Relaxed structures from a DFT study of Ta(NH2)F3 adsorbed on N-terminated ε-TaN(10-11)

They can include metastable forms and reference structures, such as a clean host or a free molecule. Learned potentials proposed many of the starting structures, and made any amorphous part.

A slab (F3H2N49Ta49), relaxed in rev-vdW-DF2 with the first 56 atoms held:
103
Lattice="10.7408 0 0 0 10.4199 0 0 0 25" pbc="T T F"
N 3.712 1.023 6
N 9.083 3.628 6
N 3.712 6.233 6
N 9.083 8.838 6
Ta 5.541 0 6.553
Ta 0.17 2.605 6.553
Ta 5.541 5.21 6.553
Ta 0.17 7.815 6.553
Ta 2.224 0 6.961
N 7.594 0.559 6.961
Ta 7.594 2.605 6.961
N 2.224 3.164 6.961
Ta 2.224 5.21 6.961
N 7.594 5.769 6.961
Ta 7.594 7.815 6.961
N 2.224 8.374 6.961
Ta 9.648 0 7.369
Ta 4.277 2.605 7.369
Ta 9.648 5.21 7.369
Ta 4.277 7.815 7.369
N 0.735 1.023 7.922
N 6.106 3.628 7.922
N 0.735 6.233 7.922
N 6.106 8.838 7.922
N 5.292 1.023 8.447
N 10.662 3.628 8.447
N 5.292 6.233 8.447
N 10.662 8.838 8.447
Ta 7.12 0 9
Ta 1.75 2.605 9
Ta 7.12 5.21 9
Ta 1.75 7.815 9
Ta 3.803 0 9.408
N 9.174 0.559 9.408
Ta 9.174 2.605 9.408
N 3.803 3.164 9.408
Ta 3.803 5.21 9.408
N 9.174 5.769 9.408
Ta 9.174 7.815 9.408
N 3.803 8.374 9.408
Ta 0.486 0 9.816
Ta 5.857 2.605 9.816
Ta 0.486 5.21 9.816
Ta 5.857 7.815 9.816
N 2.315 1.023 10.369
N 7.685 3.628 10.369
N 2.315 6.233 10.369
N 7.685 8.838 10.369
N 6.872 1.023 10.894
N 1.501 3.628 10.894
N 6.872 6.233 10.894
N 1.501 8.838 10.894
Ta 8.7 0 11.447
Ta 3.33 2.605 11.447
Ta 8.7 5.21 11.447
Ta 3.33 7.815 11.447
N 0.012 0.57 11.818
Ta 5.393 5.196 11.85
Ta 5.39 10.409 11.843
Ta 0.019 2.599 11.855
N 5.39 3.154 11.862
N 0.015 5.768 11.862
Ta 0.018 7.809 11.863
N 5.378 8.37 11.854
Ta 7.449 2.611 12.281
Ta 2.073 5.213 12.26
Ta 7.436 7.812 12.267
Ta 2.062 10.41 12.261
N 3.905 1.016 12.791
N 9.27 3.628 12.818
N 3.906 6.229 12.785
N 9.265 8.839 12.807
N 3.055 3.612 13.328
N 3.025 8.797 13.35
N 8.393 0.999 13.359
N 8.419 6.203 13.351
Ta 10.319 0.007 13.877
Ta 4.995 2.611 13.942
Ta 10.368 5.213 13.935
Ta 4.959 7.831 13.922
Ta 1.535 2.582 14.249
N 1.626 0.571 14.297
N 7.016 3.207 14.322
Ta 6.853 5.21 14.27
N 1.639 5.836 14.309
Ta 1.449 7.842 14.3
N 6.969 8.373 14.291
Ta 6.889 10.379 14.343
Ta 3.717 0.038 14.599
Ta 3.719 5.247 14.593
Ta 9.046 7.794 14.644
Ta 9.128 2.59 14.678
N 0.063 3.57 15.13
N 5.33 0.984 15.156
N 5.362 6.191 15.161
N 10.737 8.899 15.311
Ta 9.484 10.154 16.493
F 7.458 10.35 16.497
F 8.999 1.81 16.626
N 8.746 8.157 16.779
H 7.807 8.062 17.174
H 9.386 7.53 17.281
F 0.206 0.111 17.633

A slab (F3H2N49Ta49), relaxed in rev-vdW-DF2 with the first 56 atoms held:
103
Lattice="10.7408 0 0 0 10.4199 0 0 0 25" pbc="T T F"
N 3.712 1.023 6
N 9.083 3.628 6
N 3.712 6.233 6
N 9.083 8.838 6
Ta 5.541 0 6.553
Ta 0.17 2.605 6.553
Ta 5.541 5.21 6.553
Ta 0.17 7.815 6.553
Ta 2.224 0 6.961
N 7.594 0.559 6.961
Ta 7.594 2.605 6.961
N 2.224 3.164 6.961
Ta 2.224 5.21 6.961
N 7.594 5.769 6.961
Ta 7.594 7.815 6.961
N 2.224 8.374 6.961
Ta 9.648 0 7.369
Ta 4.277 2.605 7.369
Ta 9.648 5.21 7.369
Ta 4.277 7.815 7.369
N 0.735 1.023 7.922
N 6.106 3.628 7.922
N 0.735 6.233 7.922
N 6.106 8.838 7.922
N 5.292 1.023 8.447
N 10.662 3.628 8.447
N 5.292 6.233 8.447
N 10.662 8.838 8.447
Ta 7.12 0 9
Ta 1.75 2.605 9
Ta 7.12 5.21 9
Ta 1.75 7.815 9
Ta 3.803 0 9.408
N 9.174 0.559 9.408
Ta 9.174 2.605 9.408
N 3.803 3.164 9.408
Ta 3.803 5.21 9.408
N 9.174 5.769 9.408
Ta 9.174 7.815 9.408
N 3.803 8.374 9.408
Ta 0.486 0 9.816
Ta 5.857 2.605 9.816
Ta 0.486 5.21 9.816
Ta 5.857 7.815 9.816
N 2.315 1.023 10.369
N 7.685 3.628 10.369
N 2.315 6.233 10.369
N 7.685 8.838 10.369
N 6.872 1.023 10.894
N 1.501 3.628 10.894
N 6.872 6.233 10.894
N 1.501 8.838 10.894
Ta 8.7 0 11.447
Ta 3.33 2.605 11.447
Ta 8.7 5.21 11.447
Ta 3.33 7.815 11.447
Ta 0.021 2.594 11.843
N 5.381 3.174 11.822
Ta 0.022 7.802 11.85
N 0.007 0.554 11.855
Ta 5.387 5.207 11.853
N 0.02 5.76 11.861
N 5.385 8.371 11.864
Ta 5.391 10.412 11.862
Ta 7.434 2.596 12.26
Ta 2.083 5.217 12.284
Ta 7.442 7.818 12.261
Ta 2.064 10.417 12.266
N 3.898 1.013 12.814
N 9.278 3.621 12.791
N 3.899 6.241 12.809
N 9.275 8.834 12.787
N 8.399 0.985 13.348
N 8.424 6.217 13.328
N 3.023 3.6 13.353
N 3.05 8.813 13.355
Ta 10.33 0.015 13.924
Ta 4.953 2.617 13.879
Ta 10.366 5.217 13.94
Ta 4.993 7.811 13.936
Ta 6.9 5.186 14.248
Ta 6.828 0.026 14.295
N 1.602 0.556 14.292
Ta 1.524 2.565 14.346
N 7 3.176 14.297
N 1.642 5.813 14.322
Ta 1.481 7.817 14.271
N 7.003 8.437 14.31
Ta 9.09 2.646 14.6
Ta 9.086 7.851 14.593
Ta 3.674 10.416 14.645
Ta 3.744 5.169 14.692
N 5.43 6.163 15.133
N 10.704 3.592 15.157
N 10.727 8.794 15.157
N 5.364 1.085 15.276
Ta 4.076 2.336 16.498
F 2.05 2.496 16.518
F 3.368 0.387 16.707
N 3.605 4.471 16.768
H 2.701 4.565 17.246
H 4.313 4.979 17.31
F 5.574 2.649 17.619

A slab (F3H2N49Ta49), relaxed in rev-vdW-DF2 with the first 56 atoms held:
103
Lattice="10.7408 0 0 0 10.4199 0 0 0 25" pbc="T T F"
N 3.712 1.023 6
N 9.083 3.628 6
N 3.712 6.233 6
N 9.083 8.838 6
Ta 5.541 0 6.553
Ta 0.17 2.605 6.553
Ta 5.541 5.21 6.553
Ta 0.17 7.815 6.553
Ta 2.224 0 6.961
N 7.594 0.559 6.961
Ta 7.594 2.605 6.961
N 2.224 3.164 6.961
Ta 2.224 5.21 6.961
N 7.594 5.769 6.961
Ta 7.594 7.815 6.961
N 2.224 8.374 6.961
Ta 9.648 0 7.369
Ta 4.277 2.605 7.369
Ta 9.648 5.21 7.369
Ta 4.277 7.815 7.369
N 0.735 1.023 7.922
N 6.106 3.628 7.922
N 0.735 6.233 7.922
N 6.106 8.838 7.922
N 5.292 1.023 8.447
N 10.662 3.628 8.447
N 5.292 6.233 8.447
N 10.662 8.838 8.447
Ta 7.12 0 9
Ta 1.75 2.605 9
Ta 7.12 5.21 9
Ta 1.75 7.815 9
Ta 3.803 0 9.408
N 9.174 0.559 9.408
Ta 9.174 2.605 9.408
N 3.803 3.164 9.408
Ta 3.803 5.21 9.408
N 9.174 5.769 9.408
Ta 9.174 7.815 9.408
N 3.803 8.374 9.408
Ta 0.486 0 9.816
Ta 5.857 2.605 9.816
Ta 0.486 5.21 9.816
Ta 5.857 7.815 9.816
N 2.315 1.023 10.369
N 7.685 3.628 10.369
N 2.315 6.233 10.369
N 7.685 8.838 10.369
N 6.872 1.023 10.894
N 1.501 3.628 10.894
N 6.872 6.233 10.894
N 1.501 8.838 10.894
Ta 8.7 0 11.447
Ta 3.33 2.605 11.447
Ta 8.7 5.21 11.447
Ta 3.33 7.815 11.447
Ta 0.028 2.578 11.85
N 0.01 5.752 11.844
N 0.011 0.54 11.862
N 5.386 3.164 11.855
Ta 5.396 5.206 11.86
Ta 0.014 7.797 11.851
N 5.381 8.383 11.857
Ta 5.395 10.417 11.862
Ta 2.062 0.005 12.267
Ta 7.444 2.603 12.267
Ta 2.066 5.202 12.258
Ta 7.435 7.81 12.282
N 3.899 1.025 12.793
N 9.286 3.61 12.787
N 3.901 6.242 12.791
N 9.266 8.822 12.807
N 8.402 0.996 13.335
N 3.059 3.622 13.33
N 8.434 6.194 13.338
N 3.026 8.826 13.386
Ta 4.968 2.621 13.933
Ta 10.359 5.19 13.914
Ta 4.902 7.839 13.893
Ta 10.345 10.4 13.936
Ta 1.472 7.763 14.239
N 1.615 0.591 14.323
Ta 1.52 2.607 14.27
N 7.027 3.191 14.325
Ta 6.903 5.201 14.299
N 1.634 5.747 14.33
N 6.971 8.399 14.307
Ta 6.915 0.047 14.357
Ta 3.667 0.09 14.621
Ta 9.1 2.631 14.599
Ta 3.717 5.257 14.585
Ta 9.097 7.744 14.675
N 5.359 1.029 15.15
N 0.038 8.766 15.132
N 0.015 3.562 15.159
N 5.383 6.238 15.295
N 4.489 8.792 15.992
Ta 6.53 7.595 16.265
H 3.743 8.29 16.484
F 6.873 9.627 16.534
H 4.888 9.512 16.615
F 8.566 7.74 16.699
F 6.259 6.929 18.023

A slab (F3H2N49Ta49), relaxed in rev-vdW-DF2 with the first 56 atoms held:
103
Lattice="10.7408 0 0 0 10.4199 0 0 0 25" pbc="T T F"
N 3.712 1.023 6
N 9.083 3.628 6
N 3.712 6.233 6
N 9.083 8.838 6
Ta 5.541 0 6.553
Ta 0.17 2.605 6.553
Ta 5.541 5.21 6.553
Ta 0.17 7.815 6.553
Ta 2.224 0 6.961
N 7.594 0.559 6.961
Ta 7.594 2.605 6.961
N 2.224 3.164 6.961
Ta 2.224 5.21 6.961
N 7.594 5.769 6.961
Ta 7.594 7.815 6.961
N 2.224 8.374 6.961
Ta 9.648 0 7.369
Ta 4.277 2.605 7.369
Ta 9.648 5.21 7.369
Ta 4.277 7.815 7.369
N 0.735 1.023 7.922
N 6.106 3.628 7.922
N 0.735 6.233 7.922
N 6.106 8.838 7.922
N 5.292 1.023 8.447
N 10.662 3.628 8.447
N 5.292 6.233 8.447
N 10.662 8.838 8.447
Ta 7.12 0 9
Ta 1.75 2.605 9
Ta 7.12 5.21 9
Ta 1.75 7.815 9
Ta 3.803 0 9.408
N 9.174 0.559 9.408
Ta 9.174 2.605 9.408
N 3.803 3.164 9.408
Ta 3.803 5.21 9.408
N 9.174 5.769 9.408
Ta 9.174 7.815 9.408
N 3.803 8.374 9.408
Ta 0.486 0 9.816
Ta 5.857 2.605 9.816
Ta 0.486 5.21 9.816
Ta 5.857 7.815 9.816
N 2.315 1.023 10.369
N 7.685 3.628 10.369
N 2.315 6.233 10.369
N 7.685 8.838 10.369
N 6.872 1.023 10.894
N 1.501 3.628 10.894
N 6.872 6.233 10.894
N 1.501 8.838 10.894
Ta 8.7 0 11.447
Ta 3.33 2.605 11.447
Ta 8.7 5.21 11.447
Ta 3.33 7.815 11.447
N 0.012 0.57 11.818
Ta 5.393 5.197 11.85
Ta 5.386 10.411 11.835
Ta 0.018 2.6 11.855
N 5.389 3.157 11.86
N 0.014 5.766 11.862
Ta 0.02 7.808 11.863
N 5.378 8.373 11.855
Ta 7.447 2.611 12.284
Ta 2.073 5.213 12.26
Ta 7.435 7.814 12.268
Ta 2.062 10.411 12.26
N 3.906 1.017 12.79
N 9.269 3.629 12.818
N 3.905 6.231 12.784
N 9.266 8.829 12.81
N 3.055 3.614 13.328
N 3.027 8.8 13.349
N 8.39 0.994 13.362
N 8.421 6.206 13.351
Ta 10.319 0.017 13.873
Ta 4.995 2.611 13.942
Ta 10.368 5.215 13.935
Ta 4.96 7.835 13.923
Ta 1.533 2.586 14.248
N 1.627 0.575 14.297
N 7.017 3.209 14.325
Ta 6.851 5.215 14.271
N 1.638 5.837 14.309
Ta 1.454 7.843 14.296
N 6.977 8.364 14.304
Ta 6.91 10.374 14.389
Ta 3.715 0.047 14.598
Ta 3.717 5.251 14.592
Ta 9.052 7.802 14.632
Ta 9.127 2.587 14.675
N 0.059 3.57 15.131
N 5.314 1.002 15.171
N 5.359 6.194 15.16
N 10.736 8.907 15.295
Ta 9.492 10.142 16.497
F 8.942 1.802 16.617
N 7.375 10.27 16.606
F 8.789 8.182 16.706
H 6.884 9.43 16.932
H 6.948 0.666 17.052
F 0.169 0.246 17.636

A slab (F3H2N49Ta49), relaxed in rev-vdW-DF2 with the first 56 atoms held:
103
Lattice="10.7408 0 0 0 10.4199 0 0 0 25" pbc="T T F"
N 3.712 1.023 6
N 9.083 3.628 6
N 3.712 6.233 6
N 9.083 8.838 6
Ta 5.541 0 6.553
Ta 0.17 2.605 6.553
Ta 5.541 5.21 6.553
Ta 0.17 7.815 6.553
Ta 2.224 0 6.961
N 7.594 0.559 6.961
Ta 7.594 2.605 6.961
N 2.224 3.164 6.961
Ta 2.224 5.21 6.961
N 7.594 5.769 6.961
Ta 7.594 7.815 6.961
N 2.224 8.374 6.961
Ta 9.648 0 7.369
Ta 4.277 2.605 7.369
Ta 9.648 5.21 7.369
Ta 4.277 7.815 7.369
N 0.735 1.023 7.922
N 6.106 3.628 7.922
N 0.735 6.233 7.922
N 6.106 8.838 7.922
N 5.292 1.023 8.447
N 10.662 3.628 8.447
N 5.292 6.233 8.447
N 10.662 8.838 8.447
Ta 7.12 0 9
Ta 1.75 2.605 9
Ta 7.12 5.21 9
Ta 1.75 7.815 9
Ta 3.803 0 9.408
N 9.174 0.559 9.408
Ta 9.174 2.605 9.408
N 3.803 3.164 9.408
Ta 3.803 5.21 9.408
N 9.174 5.769 9.408
Ta 9.174 7.815 9.408
N 3.803 8.374 9.408
Ta 0.486 0 9.816
Ta 5.857 2.605 9.816
Ta 0.486 5.21 9.816
Ta 5.857 7.815 9.816
N 2.315 1.023 10.369
N 7.685 3.628 10.369
N 2.315 6.233 10.369
N 7.685 8.838 10.369
N 6.872 1.023 10.894
N 1.501 3.628 10.894
N 6.872 6.233 10.894
N 1.501 8.838 10.894
Ta 8.7 0 11.447
Ta 3.33 2.605 11.447
Ta 8.7 5.21 11.447
Ta 3.33 7.815 11.447
N 0.027 0.57 11.841
Ta 5.393 5.191 11.85
N 5.378 8.357 11.844
Ta 5.392 10.398 11.842
Ta 0.025 2.601 11.861
N 5.378 3.154 11.857
N 0.012 5.773 11.852
Ta 0.026 7.81 11.852
Ta 7.433 2.614 12.263
Ta 2.064 5.207 12.276
Ta 7.432 7.804 12.257
Ta 2.078 10.404 12.288
N 3.913 1.017 12.791
N 9.273 3.632 12.802
N 3.903 6.219 12.785
N 9.262 8.846 12.781
N 8.409 1.027 13.326
N 8.425 6.224 13.344
N 3.009 3.579 13.357
N 3.047 8.786 13.377
Ta 10.279 0.072 13.881
Ta 4.991 2.611 13.931
Ta 10.357 5.242 13.93
Ta 4.984 7.814 13.916
Ta 6.884 10.389 14.241
N 1.639 0.529 14.333
N 7 3.215 14.314
Ta 6.863 5.222 14.267
N 7.006 8.366 14.328
Ta 1.506 2.615 14.412
N 1.66 5.766 14.354
Ta 1.546 7.78 14.386
Ta 9.082 2.662 14.603
Ta 3.726 5.23 14.591
Ta 9.077 7.897 14.57
Ta 3.786 10.413 14.645
N 5.449 0.981 15.126
N 10.697 3.651 15.162
N 5.367 6.193 15.163
N 10.662 8.935 15.285
Ta 1.078 10.193 16.303
F 1.39 1.837 16.49
N 1.833 8.164 16.599
F 3.161 10.382 16.615
H 2.754 8.061 17.034
H 1.168 7.554 17.086
F 0.178 10.322 17.963
